Relaxed structures from a DFT study of the bcc Mo(110) / 4 atomic planes of hcp Re(0001) / bcc Mo(110) junction

They can include metastable forms and reference structures, such as a clean host or a free molecule. Learned potentials proposed many of the starting structures, and made any amorphous part.

The stack (Mo140Re60), relaxed in r2SCAN under constraints:
200
Lattice="8.2156 0 0 1.4703 11.9848 0 0 0 43" pbc="T T F"
Mo 1.52 0.428 6.5
Mo 4.559 1.284 6.5
Mo 7.598 2.14 6.5
Mo 2.421 2.996 6.5
Mo 5.461 3.852 6.5
Mo 8.5 4.708 6.5
Mo 3.323 5.564 6.5
Mo 6.363 6.42 6.5
Mo 1.186 7.277 6.5
Mo 4.225 8.133 6.5
Mo 7.264 8.989 6.5
Mo 2.088 9.845 6.5
Mo 5.127 10.701 6.5
Mo 8.166 11.557 6.5
Mo 0 0 8.726
Mo 3.039 0.856 8.726
Mo 6.078 1.712 8.726
Mo 0.902 2.568 8.726
Mo 3.941 3.424 8.726
Mo 6.98 4.28 8.726
Mo 1.804 5.136 8.726
Mo 4.843 5.992 8.726
Mo 7.882 6.848 8.726
Mo 2.706 7.705 8.726
Mo 5.745 8.561 8.726
Mo 8.784 9.417 8.726
Mo 3.608 10.273 8.726
Mo 6.647 11.129 8.726
Mo 1.179 7.274 10.947
Mo 7.262 8.989 10.939
Mo 2.089 9.852 10.948
Mo 1.527 0.437 10.961
Mo 4.567 1.287 10.969
Mo 7.603 2.144 10.966
Mo 2.42 2.993 10.967
Mo 5.454 3.845 10.961
Mo 8.491 4.703 10.965
Mo 3.315 5.554 10.958
Mo 6.352 6.41 10.95
Mo 4.223 8.128 10.951
Mo 5.132 10.707 10.957
Mo 8.172 11.565 10.955
Mo 2.687 7.709 13.147
Mo 0.038 0.009 13.186
Mo 3.071 0.858 13.198
Mo 6.111 1.71 13.216
Mo 0.91 2.568 13.216
Mo 3.923 3.418 13.201
Mo 6.952 4.27 13.2
Mo 1.773 5.136 13.18
Mo 4.804 5.982 13.18
Mo 7.845 6.869 13.151
Mo 5.737 8.556 13.161
Mo 8.79 9.426 13.158
Mo 3.631 10.267 13.16
Mo 6.687 11.114 13.164
Mo 1.658 0.368 15.409
Mo 4.625 1.143 15.413
Mo 5.312 3.791 15.42
Mo 8.339 4.805 15.375
Mo 3.215 5.633 15.408
Mo 6.233 6.434 15.392
Mo 1.072 7.303 15.355
Mo 4.17 8.127 15.424
Mo 7.275 9.002 15.406
Mo 2.111 9.805 15.372
Mo 5.166 10.626 15.426
Mo 8.328 11.562 15.404
Mo 7.824 2.196 15.494
Mo 2.456 3.034 15.497
Re 7.578 6.793 17.625
Re 6.21 4.436 17.705
Re 4.767 6.722 17.734
Re 2.076 6.826 17.74
Re 6.019 9.124 17.735
Re 8.825 9.235 17.665
Re 3.354 9.272 17.749
Re 7.27 11.543 17.731
Re 1.868 11.638 17.671
Re 1.798 1.951 17.793
Re 4.541 2.13 17.758
Re 0.685 4.278 17.796
Re 3.362 4.411 17.776
Re 4.643 11.685 17.788
Re 7.157 1.908 17.935
Re 4.666 5.209 19.912
Re 7.414 5.21 19.923
Re 3.361 7.635 19.927
Re 6.105 7.606 19.885
Re 8.816 7.6 19.885
Re 1.971 9.99 19.887
Re 4.742 10.038 19.932
Re 7.463 10.001 19.921
Re 1.85 0.405 19.983
Re 7.357 0.367 19.997
Re 4.622 0.46 19.959
Re 0.48 2.798 20.018
Re 3.203 2.803 19.964
Re 5.966 2.856 20.017
Re 1.933 5.23 19.966
Re 2.001 6.823 22.132
Re 4.729 6.766 22.134
Re 7.335 1.985 22.223
Re 0.547 4.391 22.183
Re 3.281 4.41 22.222
Re 6.031 4.412 22.24
Re 7.493 6.816 22.185
Re 6.074 9.161 22.191
Re 8.846 9.215 22.167
Re 3.339 9.252 22.156
Re 4.703 11.604 22.229
Re 7.424 11.567 22.219
Re 1.879 2.02 22.264
Re 4.592 2.014 22.266
Re 1.979 11.614 22.264
Re 3.539 7.711 24.223
Re 7.341 0.35 24.402
Re 4.675 0.496 24.417
Re 0.406 2.8 24.41
Re 5.929 2.896 24.417
Re 4.484 5.18 24.439
Re 7.337 5.208 24.377
Re 1.797 5.344 24.351
Re 6.156 7.488 24.389
Re 8.896 7.669 24.357
Re 7.522 9.92 24.362
Re 4.895 10.062 24.419
Re 1.869 0.384 24.483
Re 3.117 2.824 24.523
Re 2.08 9.967 24.476
Mo 3.414 0.609 26.743
Mo 6.517 1.482 26.729
Mo 7.471 3.977 26.745
Mo 5.376 5.82 26.727
Mo 8.233 6.579 26.652
Mo 2.864 7.413 26.659
Mo 6.062 8.467 26.735
Mo 9.032 9.243 26.742
Mo 3.831 10.032 26.744
Mo 6.992 10.968 26.724
Mo 1.4 2.306 26.795
Mo 4.455 3.176 26.756
Mo 2.346 4.803 26.771
Mo 1.832 11.789 26.779
Mo 3.735 5.339 28.949
Mo 6.763 6.192 28.948
Mo 1.561 7.041 28.934
Mo 4.576 7.899 28.933
Mo 1.898 0.183 28.991
Mo 4.95 1.054 28.988
Mo 8.001 1.9 29.003
Mo 2.842 2.741 28.998
Mo 5.882 3.628 28.969
Mo 0.699 4.473 28.969
Mo 7.617 8.751 28.952
Mo 2.434 9.6 28.963
Mo 5.471 10.48 28.984
Mo 8.527 11.328 28.99
Mo 3.425 0.621 31.209
Mo 6.464 1.482 31.198
Mo 1.293 2.335 31.201
Mo 4.335 3.199 31.198
Mo 7.372 4.056 31.19
Mo 2.196 4.907 31.183
Mo 5.233 5.765 31.187
Mo 8.267 6.616 31.181
Mo 3.084 7.466 31.182
Mo 6.12 8.322 31.179
Mo 9.16 9.173 31.188
Mo 3.986 10.029 31.193
Mo 7.026 10.888 31.192
Mo 1.853 11.742 31.201
Mo 1.903 0.193 33.421
Mo 4.942 1.05 33.421
Mo 7.981 1.906 33.421
Mo 2.805 2.762 33.421
Mo 5.844 3.618 33.421
Mo 0.667 4.474 33.421
Mo 3.707 5.33 33.421
Mo 6.746 6.186 33.421
Mo 1.569 7.042 33.421
Mo 4.609 7.898 33.421
Mo 7.648 8.754 33.421
Mo 2.471 9.61 33.421
Mo 5.51 10.466 33.421
Mo 8.55 11.322 33.421
Mo 3.422 0.622 35.648
Mo 6.462 1.478 35.648
Mo 1.285 2.334 35.648
Mo 4.324 3.19 35.648
Mo 7.363 4.046 35.648
Mo 2.187 4.902 35.648
Mo 5.226 5.758 35.648
Mo 8.265 6.614 35.648
Mo 3.089 7.47 35.648
Mo 6.128 8.326 35.648
Mo 9.167 9.182 35.648
Mo 3.991 10.038 35.648
Mo 7.03 10.894 35.648
Mo 1.854 11.75 35.648

The stack (Mo140Re60), relaxed in r2SCAN under constraints:
200
Lattice="8.2156 0 0 1.4703 11.9848 0 0 0 43" pbc="T T F"
Mo 1.52 0.428 6.5
Mo 4.559 1.284 6.5
Mo 7.598 2.14 6.5
Mo 2.421 2.996 6.5
Mo 5.461 3.852 6.5
Mo 8.5 4.708 6.5
Mo 3.323 5.564 6.5
Mo 6.363 6.42 6.5
Mo 1.186 7.277 6.5
Mo 4.225 8.133 6.5
Mo 7.264 8.989 6.5
Mo 2.088 9.845 6.5
Mo 5.127 10.701 6.5
Mo 8.166 11.557 6.5
Mo 0 0 8.726
Mo 3.039 0.856 8.726
Mo 6.078 1.712 8.726
Mo 0.902 2.568 8.726
Mo 3.941 3.424 8.726
Mo 6.98 4.28 8.726
Mo 1.804 5.136 8.726
Mo 4.843 5.992 8.726
Mo 7.882 6.848 8.726
Mo 2.706 7.705 8.726
Mo 5.745 8.561 8.726
Mo 8.784 9.417 8.726
Mo 3.608 10.273 8.726
Mo 6.647 11.129 8.726
Mo 2.419 2.987 10.949
Mo 5.46 3.85 10.938
Mo 8.499 4.715 10.946
Mo 1.511 0.417 10.961
Mo 4.55 1.276 10.95
Mo 7.591 2.137 10.954
Mo 3.327 5.565 10.952
Mo 6.369 6.427 10.95
Mo 1.191 7.287 10.956
Mo 4.232 8.137 10.967
Mo 7.267 8.996 10.961
Mo 2.085 9.846 10.966
Mo 5.12 10.694 10.962
Mo 8.156 11.556 10.967
Mo 0.882 2.575 13.145
Mo 1.822 5.129 13.139
Mo 8.189 0.002 13.195
Mo 3.007 0.836 13.186
Mo 6.047 1.726 13.172
Mo 3.936 3.406 13.161
Mo 6.987 4.292 13.163
Mo 4.875 5.971 13.16
Mo 7.914 6.865 13.174
Mo 2.731 7.705 13.183
Mo 5.774 8.56 13.205
Mo 8.794 9.431 13.198
Mo 3.59 10.265 13.211
Mo 6.618 11.126 13.209
Mo 1.408 0.499 15.388
Mo 4.412 1.273 15.415
Mo 7.515 2.203 15.406
Mo 2.396 3.014 15.366
Mo 5.455 3.846 15.419
Mo 8.509 4.694 15.369
Mo 3.396 5.505 15.373
Mo 6.501 6.418 15.41
Mo 1.279 7.199 15.382
Mo 4.304 7.984 15.401
Mo 7.456 9.058 15.427
Mo 8.058 11.696 15.436
Mo 2.091 9.816 15.497
Mo 4.93 10.617 15.454
Re 2.762 1.364 17.694
Re 5.587 1.465 17.704
Re 4.027 3.75 17.684
Re 1.324 3.786 17.726
Re 6.855 3.87 17.73
Re 5.302 6.178 17.669
Re 8.129 6.245 17.725
Re 8.242 1.349 17.787
Re 2.638 6.251 17.759
Re 6.662 8.544 17.77
Re 1.305 8.575 17.758
Re 4.026 8.755 17.79
Re 8.361 10.875 17.804
Re 2.837 11.052 17.759
Re 5.71 11.102 17.819
Re 1.361 2.233 19.933
Re 4.081 2.214 19.908
Re 6.817 2.236 19.937
Re 2.709 4.624 19.919
Re 5.429 4.608 19.876
Re 8.178 4.615 19.903
Re 1.317 7.013 19.919
Re 4.077 7.04 19.925
Re 6.793 6.989 19.904
Re 2.694 9.41 19.948
Re 4.159 11.813 19.935
Re 5.464 9.445 19.995
Re 8.169 9.413 19.972
Re 6.919 11.846 19.978
Re 9.635 11.832 19.991
Re 6.875 8.578 22.146
Re 2.694 1.432 22.243
Re 8.157 1.417 22.214
Re 1.294 3.806 22.209
Re 4.051 3.813 22.209
Re 6.783 3.831 22.228
Re 2.701 6.191 22.151
Re 5.423 6.188 22.171
Re 8.176 6.216 22.203
Re 1.43 8.62 22.192
Re 4.166 8.612 22.16
Re 2.811 11.019 22.223
Re 5.54 11.041 22.221
Re 8.26 10.983 22.214
Re 5.433 1.438 22.263
Re 3.97 7.154 24.334
Re 5.679 9.491 24.34
Re 1.319 2.226 24.408
Re 4.015 2.182 24.426
Re 6.844 2.3 24.443
Re 5.284 4.587 24.447
Re 2.62 4.681 24.363
Re 8.113 4.681 24.426
Re 6.63 6.933 24.352
Re 1.283 6.981 24.379
Re 8.307 9.272 24.356
Re 2.817 9.458 24.383
Re 1.477 11.762 24.374
Re 4.216 11.785 24.429
Re 7.041 11.858 24.457
Mo 2.07 8.252 26.645
Mo 5.459 2.249 26.721
Mo 6.501 4.821 26.724
Mo 4.341 6.396 26.714
Mo 7.441 7.468 26.695
Mo 4.917 9.028 26.704
Mo 8.093 10.108 26.732
Mo 5.88 11.664 26.731
Mo 7.535 0.605 26.754
Mo 2.408 1.417 26.78
Mo 8.528 3.096 26.763
Mo 3.413 3.907 26.752
Mo 1.288 5.602 26.752
Mo 2.883 10.888 26.754
Mo 2.727 6.1 28.95
Mo 5.767 6.961 28.933
Mo 8.796 7.823 28.932
Mo 3.591 8.658 28.939
Mo 6.611 9.527 28.932
Mo 6.041 0.129 28.979
Mo 0.88 0.973 28.998
Mo 3.932 1.809 28.98
Mo 6.983 2.694 28.978
Mo 1.819 3.528 28.997
Mo 4.87 4.374 28.972
Mo 7.91 5.265 28.954
Mo 1.44 10.381 28.954
Mo 4.473 11.223 28.965
Mo 7.59 0.535 31.187
Mo 2.418 1.386 31.195
Mo 5.458 2.251 31.203
Mo 8.497 3.115 31.191
Mo 3.327 3.964 31.188
Mo 6.368 4.825 31.191
Mo 1.19 5.685 31.181
Mo 4.231 6.531 31.174
Mo 7.266 7.392 31.179
Mo 2.086 8.241 31.175
Mo 5.12 9.091 31.179
Mo 8.155 9.95 31.174
Mo 2.98 10.8 31.184
Mo 6.019 11.659 31.19
Mo 6.074 0.109 33.415
Mo 0.897 0.965 33.415
Mo 3.937 1.821 33.415
Mo 6.976 2.677 33.415
Mo 1.799 3.533 33.415
Mo 4.838 4.39 33.415
Mo 7.878 5.246 33.415
Mo 2.701 6.102 33.415
Mo 5.74 6.958 33.415
Mo 8.78 7.814 33.415
Mo 3.603 8.67 33.415
Mo 6.642 9.526 33.415
Mo 1.466 10.382 33.415
Mo 4.505 11.238 33.415
Mo 7.593 0.537 35.641
Mo 2.417 1.393 35.641
Mo 5.456 2.249 35.641
Mo 8.495 3.105 35.641
Mo 3.319 3.961 35.641
Mo 6.358 4.818 35.641
Mo 1.182 5.674 35.641
Mo 4.221 6.53 35.641
Mo 7.26 7.386 35.641
Mo 2.084 8.242 35.641
Mo 5.123 9.098 35.641
Mo 8.162 9.954 35.641
Mo 2.985 10.81 35.641
Mo 6.025 11.666 35.641

The stack (Mo140Re60), relaxed in r2SCAN under constraints:
200
Lattice="8.2156 0 0 1.4703 11.9848 0 0 0 43" pbc="T T F"
Mo 1.52 0.428 6.5
Mo 4.559 1.284 6.5
Mo 7.598 2.14 6.5
Mo 2.421 2.996 6.5
Mo 5.461 3.852 6.5
Mo 8.5 4.708 6.5
Mo 3.323 5.564 6.5
Mo 6.363 6.42 6.5
Mo 1.186 7.277 6.5
Mo 4.225 8.133 6.5
Mo 7.264 8.989 6.5
Mo 2.088 9.845 6.5
Mo 5.127 10.701 6.5
Mo 8.166 11.557 6.5
Mo 0 0 8.726
Mo 3.039 0.856 8.726
Mo 6.078 1.712 8.726
Mo 0.902 2.568 8.726
Mo 3.941 3.424 8.726
Mo 6.98 4.28 8.726
Mo 1.804 5.136 8.726
Mo 4.843 5.992 8.726
Mo 7.882 6.848 8.726
Mo 2.706 7.705 8.726
Mo 5.745 8.561 8.726
Mo 8.784 9.417 8.726
Mo 3.608 10.273 8.726
Mo 6.647 11.129 8.726
Mo 8.497 4.699 10.949
Mo 3.323 5.561 10.939
Mo 6.363 6.427 10.947
Mo 4.233 8.139 10.95
Mo 1.512 0.422 10.964
Mo 4.548 1.284 10.967
Mo 7.588 2.13 10.961
Mo 2.413 2.989 10.951
Mo 5.454 3.848 10.956
Mo 1.191 7.277 10.95
Mo 7.269 8.999 10.956
Mo 2.093 9.85 10.966
Mo 5.13 10.707 10.96
Mo 8.163 11.559 10.965
Mo 7.902 6.843 13.139
Mo 3.006 0.853 13.209
Mo 6.049 1.714 13.197
Mo 0.866 2.551 13.186
Mo 3.908 3.436 13.172
Mo 6.96 4.29 13.15
Mo 1.8 5.118 13.16
Mo 4.853 6.001 13.166
Mo 2.739 7.68 13.157
Mo 5.78 8.574 13.175
Mo 8.81 9.417 13.179
Mo 3.636 10.272 13.2
Mo 6.655 11.144 13.194
Mo 9.668 11.98 13.215
Mo 4.458 1.423 15.437
Mo 7.47 2.204 15.39
Mo 2.266 2.978 15.408
Mo 5.384 3.921 15.426
Mo 8.475 4.736 15.362
Mo 3.312 5.55 15.416
Mo 6.376 6.416 15.392
Mo 1.281 7.232 15.36
Mo 4.359 8.121 15.409
Mo 7.352 8.915 15.384
Mo 2.199 9.716 15.385
Mo 5.301 10.764 15.419
Mo 1.304 0.349 15.471
Mo 8.156 11.505 15.495
Re 0.572 2.994 17.663
Re 3.389 3.107 17.714
Re 1.831 5.391 17.67
Re 7.326 5.382 17.73
Re 4.65 5.516 17.744
Re 3.099 7.824 17.65
Re 8.627 7.849 17.746
Re 5.928 7.888 17.741
Re 4.459 10.191 17.732
Re 4.676 0.534 17.788
Re 7.377 0.705 17.765
Re 6.036 2.973 17.795
Re 7.313 10.218 17.768
Re 1.802 10.371 17.791
Re 2.032 0.751 17.874
Re 0.476 1.467 19.938
Re 1.871 3.85 19.903
Re 4.612 3.879 19.944
Re 7.375 3.861 19.94
Re 3.217 6.247 19.876
Re 5.974 6.255 19.911
Re 8.721 6.254 19.917
Re 4.578 8.625 19.884
Re 7.333 8.65 19.929
Re 1.869 8.665 19.921
Re 3.249 1.502 19.994
Re 5.956 1.472 19.989
Re 5.959 11.044 19.953
Re 8.71 11.05 19.959
Re 3.254 11.069 19.996
Re 4.678 10.201 22.148
Re 4.584 0.625 22.219
Re 1.856 0.692 22.198
Re 7.358 0.678 22.227
Re 5.949 3.049 22.197
Re 7.304 5.436 22.204
Re 1.847 5.456 22.224
Re 4.564 5.467 22.215
Re 3.218 7.831 22.191
Re 5.965 7.845 22.191
Re 8.709 7.82 22.164
Re 1.957 10.236 22.162
Re 7.442 10.256 22.187
Re 0.499 3.074 22.259
Re 3.217 3.075 22.258
Re 3.486 11.129 24.283
Re 6.01 1.397 24.369
Re 3.376 1.525 24.432
Re 7.308 3.805 24.386
Re 4.638 3.951 24.411
Re 5.903 6.328 24.396
Re 8.599 6.255 24.371
Re 4.438 8.586 24.394
Re 7.277 8.635 24.363
Re 1.738 8.769 24.352
Re 6.107 10.932 24.38
Re 8.84 11.103 24.376
Re 0.565 1.43 24.477
Re 1.82 3.835 24.47
Re 3.082 6.252 24.487
Mo 7.483 0.692 26.744
Mo 2.284 1.476 26.744
Mo 5.443 2.409 26.728
Mo 3.347 4.036 26.729
Mo 6.447 4.906 26.722
Mo 4.392 6.604 26.734
Mo 7.402 7.401 26.731
Mo 5.288 9.262 26.701
Mo 8.143 10.005 26.653
Mo 2.768 10.852 26.69
Mo 5.975 11.898 26.729
Mo 8.508 3.235 26.777
Mo 1.33 5.732 26.779
Mo 2.273 8.222 26.763
Mo 3.656 8.765 28.942
Mo 6.68 9.62 28.936
Mo 1.475 10.467 28.939
Mo 4.494 11.326 28.932
Mo 6.064 0.196 28.951
Mo 0.884 1.047 28.967
Mo 3.925 1.925 28.98
Mo 6.982 2.773 28.988
Mo 1.823 3.613 28.985
Mo 4.876 4.485 28.979
Mo 7.926 5.33 28.994
Mo 2.767 6.168 28.985
Mo 5.804 7.06 28.953
Mo 8.835 7.9 28.96
Mo 7.61 0.617 31.185
Mo 2.436 1.474 31.19
Mo 5.478 2.333 31.187
Mo 8.52 3.189 31.197
Mo 3.347 4.049 31.204
Mo 6.386 4.913 31.191
Mo 1.216 5.764 31.194
Mo 4.257 6.626 31.192
Mo 7.294 7.484 31.182
Mo 2.118 8.332 31.177
Mo 5.153 9.192 31.181
Mo 8.187 10.043 31.177
Mo 3.005 10.893 31.18
Mo 6.041 11.75 31.176
Mo 6.099 0.197 33.416
Mo 0.923 1.053 33.416
Mo 3.962 1.909 33.416
Mo 7.001 2.765 33.416
Mo 1.824 3.621 33.416
Mo 4.864 4.477 33.416
Mo 7.903 5.333 33.416
Mo 2.726 6.189 33.416
Mo 5.765 7.045 33.416
Mo 8.805 7.902 33.416
Mo 3.628 8.758 33.416
Mo 6.667 9.614 33.416
Mo 1.491 10.47 33.416
Mo 4.53 11.326 33.416
Mo 7.619 0.625 35.643
Mo 2.442 1.481 35.643
Mo 5.481 2.337 35.643
Mo 8.52 3.193 35.643
Mo 3.344 4.049 35.643
Mo 6.383 4.905 35.643
Mo 1.207 5.761 35.643
Mo 4.246 6.617 35.643
Mo 7.285 7.473 35.643
Mo 2.109 8.33 35.643
Mo 5.148 9.186 35.643
Mo 8.187 10.042 35.643
Mo 3.011 10.898 35.643
Mo 6.05 11.754 35.643

The stack (Mo139Re60), relaxed in r2SCAN under constraints:
199
Lattice="8.2156 0 0 1.4703 11.9848 0 0 0 43" pbc="T T F"
Mo 1.52 0.428 6.5
Mo 4.559 1.284 6.5
Mo 7.598 2.14 6.5
Mo 2.421 2.996 6.5
Mo 5.461 3.852 6.5
Mo 8.5 4.708 6.5
Mo 3.323 5.564 6.5
Mo 6.363 6.42 6.5
Mo 1.186 7.277 6.5
Mo 4.225 8.133 6.5
Mo 7.264 8.989 6.5
Mo 2.088 9.845 6.5
Mo 5.127 10.701 6.5
Mo 8.166 11.557 6.5
Mo 0 0 8.726
Mo 3.039 0.856 8.726
Mo 6.078 1.712 8.726
Mo 0.902 2.568 8.726
Mo 3.941 3.424 8.726
Mo 6.98 4.28 8.726
Mo 1.804 5.136 8.726
Mo 4.843 5.992 8.726
Mo 7.882 6.848 8.726
Mo 2.706 7.705 8.726
Mo 5.745 8.561 8.726
Mo 8.784 9.417 8.726
Mo 3.608 10.273 8.726
Mo 6.647 11.129 8.726
Mo 7.263 8.987 10.939
Mo 2.087 9.852 10.946
Mo 1.524 0.438 10.956
Mo 4.566 1.288 10.967
Mo 7.6 2.146 10.96
Mo 2.419 2.996 10.966
Mo 5.454 3.845 10.962
Mo 8.489 4.708 10.966
Mo 3.315 5.554 10.96
Mo 6.354 6.412 10.95
Mo 1.179 7.274 10.954
Mo 4.223 8.123 10.95
Mo 5.13 10.702 10.953
Mo 8.172 11.563 10.951
Mo 2.685 7.713 13.146
Mo 3.624 10.267 13.142
Mo 0.031 0.016 13.176
Mo 3.063 0.855 13.185
Mo 6.108 1.71 13.205
Mo 0.915 2.581 13.193
Mo 3.926 3.414 13.21
Mo 6.953 4.274 13.206
Mo 1.779 5.137 13.192
Mo 4.811 5.971 13.185
Mo 7.85 6.864 13.168
Mo 5.74 8.544 13.162
Mo 8.789 9.429 13.164
Mo 6.679 11.109 13.164
Mo 1.612 0.359 15.381
Mo 4.631 1.14 15.408
Mo 7.795 2.207 15.426
Mo 8.394 4.842 15.422
Mo 3.217 5.632 15.385
Mo 6.217 6.405 15.407
Mo 1.096 7.336 15.397
Mo 4.197 8.146 15.369
Mo 7.257 8.985 15.42
Mo 2.094 9.833 15.371
Mo 5.191 10.639 15.384
Mo 8.303 11.557 15.414
Mo 2.424 2.973 15.493
Mo 5.272 3.76 15.46
Re 4.584 6.539 17.697
Re 7.407 6.629 17.683
Re 5.856 8.924 17.706
Re 3.157 8.969 17.723
Re 8.677 9.039 17.716
Re 1.728 11.419 17.745
Re 7.118 11.352 17.679
Re 6.988 1.73 17.761
Re 1.636 1.755 17.775
Re 4.349 1.923 17.802
Re 8.706 4.069 17.807
Re 3.181 4.222 17.754
Re 6.048 4.275 17.819
Re 1.865 6.522 17.764
Re 4.452 11.43 17.754
Re 4.43 0.239 19.913
Re 7.145 0.179 19.914
Re 8.489 2.576 19.944
Re 4.493 5.013 19.901
Re 3.2 7.415 19.932
Re 5.909 7.398 19.911
Re 8.652 7.398 19.897
Re 1.804 9.784 19.913
Re 4.548 9.823 19.903
Re 7.269 9.793 19.891
Re 1.679 0.2 19.966
Re 3.029 2.611 19.989
Re 5.788 2.63 19.993
Re 1.769 5.01 19.976
Re 7.242 5.02 19.985
Re 8.644 4.201 22.15
Re 1.691 1.792 22.197
Re 4.432 1.777 22.208
Re 7.162 1.796 22.193
Re 5.849 4.223 22.234
Re 1.823 6.626 22.151
Re 7.287 6.598 22.184
Re 3.187 9.015 22.189
Re 5.896 8.994 22.194
Re 8.633 8.982 22.165
Re 1.757 11.388 22.179
Re 4.53 11.392 22.226
Re 7.238 11.39 22.223
Re 3.189 4.199 22.281
Re 4.558 6.566 22.275
Re 8.447 2.688 24.343
Re 7.199 4.973 24.314
Re 1.832 5.071 24.291
Re 8.729 7.36 24.35
Re 1.803 9.737 24.346
Re 1.597 0.132 24.36
Re 7.163 0.302 24.384
Re 2.882 2.57 24.387
Re 5.655 2.634 24.399
Re 3.288 7.422 24.374
Re 6.07 7.45 24.367
Re 7.375 9.873 24.358
Re 4.379 0.238 24.482
Re 4.594 9.786 24.462
Re 4.508 5.028 24.778
Mo 1.52 4.089 26.648
Mo 5.822 0.734 26.707
Mo 0.667 1.563 26.659
Mo 3.838 2.514 26.725
Mo 6.752 3.367 26.676
Mo 7.458 5.981 26.665
Mo 2.227 6.692 26.668
Mo 5.141 7.551 26.715
Mo 8.376 8.494 26.682
Mo 3.174 9.329 26.696
Mo 6.217 10.119 26.696
Mo 9.36 11.017 26.676
Mo 4.253 11.919 26.699
Mo 4.239 0.318 28.912
Mo 7.292 1.176 28.91
Mo 2.126 2.038 28.911
Mo 5.158 2.913 28.904
Mo 8.173 3.745 28.879
Mo 2.998 4.602 28.877
Mo 5.992 5.455 28.867
Mo 0.82 6.301 28.881
Mo 3.831 7.148 28.902
Mo 6.86 8.018 28.914
Mo 1.699 8.873 28.909
Mo 4.755 9.741 28.915
Mo 7.806 10.584 28.919
Mo 2.653 11.454 28.913
Mo 5.74 0.753 31.123
Mo 0.57 1.609 31.117
Mo 3.609 2.46 31.126
Mo 6.649 3.321 31.122
Mo 1.469 4.176 31.104
Mo 4.494 5.027 31.119
Mo 7.521 5.878 31.103
Mo 2.34 6.736 31.125
Mo 5.384 7.592 31.125
Mo 8.423 8.443 31.117
Mo 3.252 9.301 31.122
Mo 6.294 10.163 31.129
Mo 9.339 11.017 31.124
Mo 4.167 11.877 31.13
Mo 4.211 0.318 33.351
Mo 7.25 1.174 33.351
Mo 2.074 2.03 33.351
Mo 5.113 2.886 33.351
Mo 8.152 3.743 33.351
Mo 2.975 4.599 33.351
Mo 6.015 5.455 33.351
Mo 0.838 6.311 33.351
Mo 3.877 7.167 33.351
Mo 6.916 8.023 33.351
Mo 1.74 8.879 33.351
Mo 4.779 9.735 33.351
Mo 7.818 10.591 33.351
Mo 2.642 11.447 33.351
Mo 5.73 0.746 35.577
Mo 0.554 1.602 35.577
Mo 3.593 2.458 35.577
Mo 6.632 3.315 35.577
Mo 1.456 4.171 35.577
Mo 4.495 5.027 35.577
Mo 7.534 5.883 35.577
Mo 2.358 6.739 35.577
Mo 5.397 7.595 35.577
Mo 8.436 8.451 35.577
Mo 3.26 9.307 35.577
Mo 6.299 10.163 35.577
Mo 9.338 11.019 35.577
Mo 4.162 11.875 35.577
